Relaxed structures: amorphous Ge50Sn11S39

A learned potential made each cell by melting and quenching, and DFT then relaxed it at 0 K.

A cell of the glass, with its volume free (50 Ge, 39 S and 11 Sn atoms), relaxed in r2SCAN+rVV10:
100
Lattice="13.4221 0 0 0 13.4221 0 0 0 13.4221" pbc="T T T"
S 9.884 1.673 0.085
S 6.887 3.829 0.129
Ge 1.717 7.51 0.057
Ge 11.699 6.189 0.296
Ge 9.692 9.465 0.358
S 8.723 7.305 0.459
Sn 0.716 3.059 0.573
Ge 5.683 5.714 0.666
S 13.388 0.347 1.085
Sn 11.431 11.455 1.246
S 3.517 0.957 1.264
S 3.746 4.844 1.388
S 2.19 10.74 1.638
Sn 5.838 13.236 1.58
S 6.332 9.357 1.983
Ge 7.135 7.235 2.12
S 12.417 3.51 2.529
Ge 11.026 5.256 2.49
Ge 2.238 6.285 2.517
S 9.362 12.494 2.462
Ge 10.22 1.469 2.799
S 8.965 4.446 2.805
S 13.141 8.353 2.961
Ge 0.78 0.598 3.228
Sn 3.094 2.318 3.456
S 3.83 7.557 3.504
Ge 12.567 10.517 3.541
Ge 1.294 11.619 3.482
Ge 5.013 11.827 3.747
Ge 11.481 7.192 3.926
S 9.724 8.602 3.891
S 12.085 0.533 4.222
Ge 8.009 7.167 4.503
S 4.767 0.638 4.587
Ge 9.167 11.995 4.7
Ge 3.021 10.877 4.968
S 8.717 0.842 5.228
Ge 8.418 4.763 5.217
S 5.905 4.865 5.193
Ge 6.872 11.142 5.194
Ge 11.988 2.686 5.375
Ge 2.973 8.461 5.363
S 1.714 5.078 5.534
Ge 11.318 10.887 5.633
Ge 6.921 8.818 5.969
Ge 12.093 7.153 6.246
Ge 1.131 7.1 6.386
Sn 6.24 1.705 6.457
S 0.359 1.868 6.644
Ge 10.318 1.468 6.845
Ge 4.813 8.027 6.92
S 11.365 5.185 7.038
S 2.653 11.737 7.031
Ge 10.738 9.013 7.105
S 12.477 12.036 7.222
Ge 6.552 12.514 7.189
Ge 1.384 3.711 7.292
Ge 5.376 5.622 7.264
S 3.358 2.567 7.68
Ge 8.416 9.206 7.918
S 8.826 2.666 8.056
Ge 4.591 11.364 8.16
Ge 10.574 12.842 8.188
S 7.365 5.891 8.283
Ge 8.423 11.634 8.474
S 1.519 7.044 8.618
S 4.616 9.197 8.872
Sn 1.713 0.548 9.093
Ge 4.249 4.171 9.06
S 11.617 9.478 9.247
Ge 11.645 5.345 9.292
Ge 0.781 4.998 9.361
Ge 9.943 3.519 9.776
S 5.961 2.844 9.901
Sn 0.718 10.063 9.863
S 3.811 12.395 10.03
Ge 8.555 8.311 10.187
Ge 10.889 7.539 10.308
S 11.677 2.083 10.433
Ge 6.93 6.568 10.43
Ge 11.241 13.165 10.58
Ge 7.958 12.403 10.808
S 13.379 12.424 10.85
Ge 2.587 4.461 11.08
S 2.026 2.099 11.173
Sn 7.692 4.201 11.24
Ge 5.559 13.118 11.43
S 3.021 7.464 11.532
Ge 8.39 10.159 11.765
Ge 5.154 7.181 12.121
Sn 4.497 2.273 12.355
S 10.499 4.797 12.404
S 0.231 9.149 12.445
Ge 11.534 8.309 12.553
Ge 9.731 12.906 12.643
Ge 11.669 2.84 12.717
S 0.356 5.606 12.959
Sn 6.202 9.476 12.975
S 4.929 11.622 13.107
Sn 1.967 12.572 13.321

A cell of the glass, with its volume free (50 Ge, 39 S and 11 Sn atoms), relaxed in r2SCAN+rVV10:
100
Lattice="13.3712 0 0 0 13.3712 0 0 0 13.3712" pbc="T T T"
Ge 7.347 4.759 0.098
S 12.714 12.147 0.244
S 6.553 7.625 0.48
S 0.975 5.645 0.657
Ge 12.986 7.544 0.686
S 2.787 12.136 0.94
Sn 10.103 12.257 0.978
Ge 1.089 2.091 1.203
Ge 6.09 10.939 1.239
Ge 7.895 9.246 1.313
Ge 12.267 3.267 1.443
Ge 10.747 6.711 1.583
Ge 0.87 13.071 1.738
Ge 3.5 5.282 1.787
S 7.043 12.912 1.947
S 10.621 1.698 1.95
Sn 3.382 8.119 2.219
S 4.784 2.018 2.264
S 7.877 4.909 2.424
Sn 7.986 2.224 2.538
Ge 2.796 3.046 2.696
S 0.734 8.218 2.701
Ge 3.93 11.037 2.663
Ge 9.54 8.384 2.988
Ge 11.652 4.989 3.09
S 10.926 10.178 3.318
Ge 5.093 13.275 3.327
Sn 5.681 5.21 3.522
Ge 13.333 6.455 4.07
Ge 10.745 0.867 4.193
S 6.246 7.585 4.234
Ge 0.405 12.802 4.233
S 7.466 11.065 4.534
S 12.898 1.522 4.636
S 1.944 5.728 4.867
Sn 13.059 9.956 4.927
S 2.5 0.075 5.011
Ge 3.814 7.875 5.042
Ge 2.57 2.335 5.055
Ge 8.364 7.943 5.125
Ge 9.631 11.586 5.082
S 6.091 0.381 5.33
S 9.565 2.549 5.315
Ge 10.624 4.533 5.336
S 6.354 3.806 5.649
S 12.081 7.446 5.605
S 3.203 9.93 5.779
Ge 4.834 2.081 6.019
Ge 1.535 4.112 6.472
Ge 8.895 6.01 6.507
Ge 7.844 9.917 6.49
Ge 12.509 4.183 6.913
Ge 4.378 6.699 7.194
S 12.132 11.275 7.156
Ge 6.557 5.471 7.274
S 8.892 13.082 7.353
Ge 10.395 9.671 7.468
Ge 12.078 1.947 7.84
Ge 3.326 9.852 8.029
Ge 11.059 13.087 8.053
S 4.86 1.648 8.227
Sn 8.086 2.067 8.367
Ge 2.844 5.134 8.354
S 9.522 6.73 8.513
Ge 11.816 7.451 8.469
S 4.976 8.407 8.517
S 1.295 9.099 8.574
S 12.733 5.276 8.844
S 3.876 11.815 8.778
S 0.696 1.644 8.853
Sn 7.401 11.586 9.019
S 10.476 2.788 9.349
Ge 4.473 3.571 9.4
S 6.542 4.608 9.374
S 9.72 10.473 9.681
Ge 11.112 12.209 10.354
S 7.756 0.52 10.596
Ge 2.044 6.059 10.552
Ge 1.435 8.447 10.753
S 11.547 7.582 10.94
Ge 0.11 1.108 10.993
Sn 8.996 8.056 11.223
Sn 3.234 11.936 11.319
Ge 0.109 11.962 11.293
Ge 11.189 2.063 11.394
Sn 5.769 8.575 11.512
Ge 4.123 2.548 11.662
S 4.089 6.274 11.691
S 3.172 9.409 11.817
Ge 9.679 0.173 11.872
Ge 0.492 4.693 11.961
Ge 12.771 9.222 12.041
Ge 1.68 2.553 12.229
S 5.92 11.167 12.34
Ge 11.468 4.168 12.611
Sn 6.009 0.736 12.819
Ge 9.619 5.887 12.863
Ge 4.744 4.567 13.069
S 9.482 9.813 13.127
S 7.905 2.509 13.307

A cell of the glass, with its volume free (50 Ge, 39 S and 11 Sn atoms), relaxed in r2SCAN+rVV10:
100
Lattice="13.3905 0 0 0 13.3905 0 0 0 13.3905" pbc="T T T"
S 0.516 13.247 0.013
Ge 0.029 3.755 0.149
S 12.979 9.173 0.053
S 12.397 5.852 0.239
S 5.601 2.108 0.342
S 2.23 3.963 0.475
S 4.577 11.988 0.476
Ge 10.344 12.343 0.639
S 9.197 2.131 0.658
Ge 6.301 13.376 0.847
S 5.972 6.241 1.026
Ge 2.591 7.084 1.101
Ge 9.099 4.109 1.738
Sn 2.599 0.779 1.829
Sn 7.117 8.64 1.774
Ge 10.77 1.052 1.881
S 3.019 9.196 1.905
Ge 12.352 2.909 2.176
Ge 5.154 3.144 2.302
Ge 10.241 10.38 2.312
Ge 3.18 4.904 2.472
S 12.184 11.499 3.109
S 1.836 12.152 3.054
S 7.341 3.415 3.203
Ge 4.844 9.15 3.277
Ge 6.058 13.105 3.345
Ge 11.304 4.885 3.405
S 0.625 2.089 3.494
S 8.294 7.035 3.547
Sn 0.153 9.325 3.555
S 4.508 1.374 3.711
S 8.508 11.007 3.795
Ge 10.352 0.83 4.298
Ge 1.623 4.009 4.402
S 4.99 5.381 4.536
S 0.013 5.669 4.537
Ge 8.193 13.2 4.533
Ge 7.23 5.3 4.576
Ge 5.052 11.205 4.661
Ge 2.767 12.078 5.045
Ge 10.658 3.121 5.149
Ge 12.29 12.769 5.096
Ge 4.579 7.528 5.193
S 11.449 8.837 5.25
S 1.565 10.184 5.687
Sn 8.712 8.529 5.758
Ge 8.825 4.369 6.284
S 2.784 7.156 6.477
S 5.373 2.731 6.607
Ge 1.342 2.844 6.58
Ge 11.575 10.741 6.583
Ge 2.254 0.49 6.716
S 6.282 7.557 6.704
Sn 12.439 6.76 6.81
Ge 8.023 0.379 6.929
Ge 6.242 10.529 6.885
Ge 12.256 2.63 7
S 9.718 6.336 6.993
Ge 7.41 2.728 7.606
Ge 0.378 10.323 7.687
Ge 4.491 0.993 7.752
S 6.182 12.787 7.914
S 4.224 10.313 8.013
S 9.919 10.648 8.183
Ge 0.748 12.703 8.248
S 2.162 4.094 8.303
Sn 4.965 5.803 8.318
Ge 11.99 0.581 8.444
S 11.932 4.421 8.383
Ge 3.601 8.192 8.484
Ge 9.719 12.898 8.496
Ge 1.557 9.086 9.512
Ge 0.428 4.631 9.645
S 7.479 5.785 9.61
S 4.578 1.678 9.912
Ge 6.758 2.246 9.988
S 2.065 12.758 10.093
Ge 0.36 7.101 10.334
S 11.505 7.734 10.329
Ge 8.519 0.568 10.582
S 9.812 2.431 10.586
Sn 7.844 8.22 10.563
Ge 11.838 1.446 10.727
S 12.479 11.17 10.832
Ge 6.657 4.43 11.213
Ge 0.347 2.836 11.297
S 4.439 4.93 11.392
Sn 10.708 5.564 11.504
S 5.354 8.428 11.532
Sn 5.114 11.167 11.483
Sn 1.59 10.758 11.766
Sn 2.398 1.149 11.991
Ge 11.156 9.53 11.976
S 7.573 10.787 12.107
Ge 12.002 12.91 12.295
Ge 4.419 6.761 12.747
S 8.924 7.067 12.727
Ge 0.647 7.277 12.837
Ge 8.264 12.816 12.79
Ge 7.707 5.22 13.348

A cell of the glass, with its volume free (50 Ge, 39 S and 11 Sn atoms), relaxed in r2SCAN+rVV10:
100
Lattice="13.3286 0 0 0 13.3286 0 0 0 13.3286" pbc="T T T"
S 0.883 3.407 0.022
Ge 7.15 3.292 0.27
S 10.761 6.372 0.548
S 9.313 2.68 0.733
S 5.265 10.433 0.679
Ge 4.48 12.55 0.663
Sn 10.041 0.145 0.779
Ge 7.248 5.636 0.915
S 11.454 10.093 1.089
Ge 3.74 6.835 1.164
Ge 0.761 0.008 1.254
Ge 12.588 7.76 1.31
S 6.515 0.047 1.497
Ge 13.323 11.086 1.819
S 1.696 9.655 1.911
S 12.256 1.11 2.143
Ge 6.069 2.254 2.153
Ge 1.531 3.818 2.214
Ge 9.303 6.028 2.212
S 1.817 6.046 2.263
Ge 2.935 0.077 2.443
S 5.445 5.461 2.399
Ge 7.533 11.397 2.448
Ge 3.63 2.466 2.452
S 8.601 8.07 2.997
S 9.243 12.879 3.329
Ge 10.489 9.644 3.538
Ge 7.665 3.106 3.832
Ge 12.795 3.869 3.798
S 11.983 7.772 3.78
Ge 9.933 4.336 3.936
S 12.913 11.133 4.099
Ge 12.608 1.407 4.466
Sn 0.942 8.761 4.468
S 6.469 11.108 4.571
Ge 5.829 6.049 4.681
Ge 3.048 12.388 4.652
Ge 8.367 1.004 4.865
Ge 4.06 2.779 4.853
Ge 4.183 10.119 4.893
Ge 0.708 12.821 5.292
S 6.072 3.826 5.447
Sn 8.022 7.585 5.537
S 0.324 5.185 5.614
S 3.843 6.655 5.579
S 9.448 5.478 5.835
Ge 10.585 0.915 5.853
Ge 4.379 0.608 5.963
Ge 6.674 12.954 5.96
Sn 2.661 4.539 6.291
S 10.017 9.902 6.316
Ge 10.746 11.997 6.912
S 0.115 9.623 7.109
S 4.14 10.764 7.15
S 1.314 1.921 7.311
Ge 11.486 8.322 7.291
Ge 13.114 11.874 7.416
S 11.128 2.281 7.556
Sn 11.878 5.324 7.693
Sn 6.125 9.278 7.954
Ge 7.409 11.714 8.016
Ge 3.376 1.339 8.088
S 6.815 1.943 8.274
Sn 2.528 8.522 8.326
Ge 3.808 3.726 8.621
S 7.962 6.874 8.738
S 9.534 12.248 8.833
S 0.637 6.626 8.867
Ge 0.176 2.994 9.083
Ge 6.236 13.319 9.434
Sn 9.498 1.745 9.629
Ge 6.066 3.622 9.639
S 11.037 8.457 9.6
Ge 8.714 8.9 9.725
Ge 0.246 11.961 9.81
S 4 6.834 9.886
Ge 3.801 13.087 9.908
Ge 2.478 10.949 10.049
S 2.345 3.631 10.346
Ge 7.755 5.343 10.332
S 9.826 4.43 10.363
S 5.643 9.992 10.494
Ge 0.051 0.958 10.584
Ge 13.289 6.362 11.065
Sn 11.545 10.531 11.104
Ge 2.493 5.777 11.332
S 7.216 0.479 11.423
S 11.346 1.109 11.618
Ge 4.755 8.188 11.713
Ge 5.849 2.303 11.753
S 0.005 8.603 11.868
Ge 6.874 6.864 12.132
S 8.603 8.383 12.097
Ge 3.857 0.825 12.155
Sn 7.351 10.757 12.359
S 2.239 11.154 12.352
Sn 11.3 3.83 12.511
Ge 1.437 1.328 12.601
S 4.034 5.125 12.893
Ge 2.138 8.905 12.919

A cell of the glass, with its volume free (50 Ge, 39 S and 11 Sn atoms), relaxed in r2SCAN+rVV10:
100
Lattice="13.4004 0 0 0 13.4004 0 0 0 13.4004" pbc="T T T"
Ge 11.243 6.19 0.116
Ge 10.964 12.352 0.116
Ge 7.093 2.514 0.223
S 5.672 11.98 0.182
Sn 7.885 10.546 0.45
Ge 1.077 10.001 0.73
S 10.959 1.246 0.804
Ge 12.117 9.264 1.002
Ge 1.202 12.484 1.008
Ge 5.89 0.576 1.282
S 3.794 1.341 1.312
S 12.944 7.062 1.421
S 6.665 6.3 1.452
Ge 4.39 6.52 1.546
Ge 7.511 4.269 1.915
Ge 9.725 5.381 1.884
Ge 13.168 1.22 2.019
S 3.755 4.505 2.413
Sn 0.943 4.216 2.579
S 9.644 7.45 2.785
S 2.727 11.949 2.924
Ge 2.189 9.745 3.007
Ge 11.708 11.045 2.967
S 11.263 4.207 3.102
S 5.991 9.638 3.054
S 6.577 0.043 3.298
Ge 4.225 8.275 3.332
S 9.426 11.007 3.565
Ge 11.799 6.84 3.686
S 12.057 0.481 3.921
S 1.755 2.191 4.035
Ge 6.986 3.471 4.231
Sn 5.016 11.666 4.414
Ge 4.749 4.526 4.462
S 1.186 5.946 4.5
S 12.28 9.317 4.678
S 8.252 5.17 5.136
Sn 8.472 9.018 5.121
Ge 1.105 9.442 5.275
Ge 4.433 6.817 5.443
Sn 9.266 12.858 5.389
Sn 10.39 3.727 5.534
Ge 3.206 3 5.573
Sn 0.277 0.945 5.806
S 4.121 0.965 6.018
Sn 7.027 1.527 6.286
S 11.024 6.137 6.343
S 1.111 11.605 6.261
Ge 13.267 5.943 6.367
S 7.436 11.232 6.487
S 6.319 7.393 6.735
Ge 10.889 9.395 6.711
S 11.119 11.772 6.709
S 0 3.852 7.215
S 5.659 3.917 7.298
Ge 7.43 5.395 7.347
Ge 1.016 7.918 7.288
S 4.044 9.973 7.301
Ge 2.939 6.423 7.395
Ge 2.231 4.006 7.577
Ge 2.7 11.675 7.872
S 8.796 2.23 8.089
Ge 3.812 0.484 8.233
Ge 12.77 9.271 8.537
Ge 7.167 11.309 8.797
S 12.271 1.031 8.917
Sn 9.792 5.294 9.058
S 9.167 7.85 9.068
Ge 6.077 7.291 9.244
Ge 5.327 9.674 9.206
Sn 11.923 11.922 9.165
Ge 3.124 2.606 9.425
S 3.847 6.588 9.402
Ge 5.925 13.313 9.506
Ge 5.483 3.611 9.636
Ge 7.292 1.937 9.732
S 1.794 11.244 9.868
S 12.432 5.43 10.137
Ge 9.362 11.385 10.082
Ge 12.527 7.776 10.493
Ge 9.104 9.073 10.942
Ge 3.676 10.484 10.911
Ge 12.844 1.095 11.032
Ge 6.161 5.323 11.348
S 1.246 7.593 11.302
Ge 1.715 2.06 11.468
S 8.538 4.889 11.53
Ge 4.639 12.611 11.613
Ge 8.646 2.564 11.707
S 7.089 9.011 11.971
S 12.757 12.403 12.02
S 8.972 12.467 12.116
Ge 11.098 2.338 12.179
Ge 12.392 4.475 12.186
Sn 3.549 6.287 12.321
Ge 11.003 8.347 12.336
S 5.324 3.337 12.529
Ge 2.669 8.906 12.547
S 1.188 3.94 12.671
Ge 2.827 0.351 12.928

A cell of the glass, with its volume free (50 Ge, 39 S and 11 Sn atoms), relaxed in r2SCAN+rVV10:
100
Lattice="13.281 0 0 0 13.281 0 0 0 13.281" pbc="T T T"
Ge 2.281 8.142 0.24
S 3.29 10.211 0.285
S 8.07 11.714 0.304
Sn 3.555 1.723 0.359
Ge 9.974 3.802 0.756
Sn 9.355 1.011 0.925
Ge 13.133 1.374 0.897
Ge 11.096 7.64 0.871
Sn 7.813 9.281 1.229
S 6.766 1.476 1.358
Ge 6.114 12.474 1.421
Sn 4.716 4.66 1.45
S 10.464 9.75 1.5
Ge 0.916 4.876 1.691
S 1.65 2.707 1.94
S 5.357 7.312 1.882
S 7.192 4.607 2.302
Ge 10.486 5.733 2.287
Ge 3.16 7.82 2.546
S 1.047 11.3 2.605
Sn 3.162 12.773 2.591
S 2.637 5.66 3.135
S 13.015 8.172 3.428
Ge 7.018 2.54 3.496
S 11.82 2.537 3.496
Ge 12.395 4.78 3.463
S 4.803 3.161 3.795
Ge 6.541 6.343 3.793
S 9.058 12.901 3.76
S 4.237 10.964 3.949
Ge 6.926 12.052 3.873
Ge 9.036 6.659 4.05
Ge 12.67 12.344 3.981
S 7.503 9.749 4.07
Ge 2.284 9.76 4.08
Ge 11.929 9.903 4.513
Ge 3.619 1.357 4.671
Ge 9.604 9.008 4.877
Ge 10.695 2.641 5.436
Sn 4.172 6.829 5.406
Ge 0.808 7.717 5.508
Ge 9.277 0.666 5.715
Ge 12.818 5.603 5.75
S 0.984 12.52 5.724
Ge 5.49 13.243 5.65
Ge 9.368 4.766 5.763
S 12.632 9.23 6.58
Ge 7.16 1.341 6.743
Ge 3.092 2.731 6.732
Ge 7.199 3.83 6.708
S 10.282 12.178 6.732
Ge 0.849 3.82 6.769
Ge 4.801 4.638 6.964
Ge 6.727 9.488 7.124
Sn 2.436 10.366 7.137
S 7.57 7.293 7.174
Ge 9.781 8.071 7.215
Ge 12.295 2.296 7.303
S 4.551 8.623 7.295
Ge 10.894 5.887 7.387
Ge 0.325 0.249 7.626
Ge 4.203 12.379 7.587
Ge 2.643 0.906 8.363
S 1.3 4.78 8.846
S 7.467 0.604 8.879
S 7.921 4.216 8.928
Sn 0.044 7.145 8.895
Ge 10.55 12.322 8.967
S 4.827 5.411 9.122
S 12.812 12.113 9.185
Sn 3.064 7.694 9.449
S 10.305 8.533 9.379
Ge 5.86 12.332 9.361
Ge 11.453 2.872 9.568
Ge 10.071 4.92 9.621
Ge 6.937 6.42 9.61
Ge 6.933 10.119 9.586
S 2.574 10.226 10.067
Ge 9.337 10.438 10.056
Ge 0.339 3.465 10.531
Ge 10.352 0.925 10.571
Ge 2.097 1.77 10.629
Sn 6.39 2.881 10.725
S 12.877 6.501 11.421
S 5.915 9.191 11.405
S 4.919 12.744 11.415
S 3.5 3.312 11.529
Ge 4.166 10.613 11.56
S 8.542 1.545 11.739
S 12.869 10.191 11.934
S 6.947 5.113 12.031
S 3.15 6.698 11.99
Ge 9.223 5.259 12.099
Ge 1.36 5.027 12.28
S 11.452 13.187 12.273
S 1.574 0.473 12.444
Sn 10.529 10.858 12.433
S 9.477 7.518 12.515
Ge 13.139 8.247 12.889
S 12.143 3.304 13.192
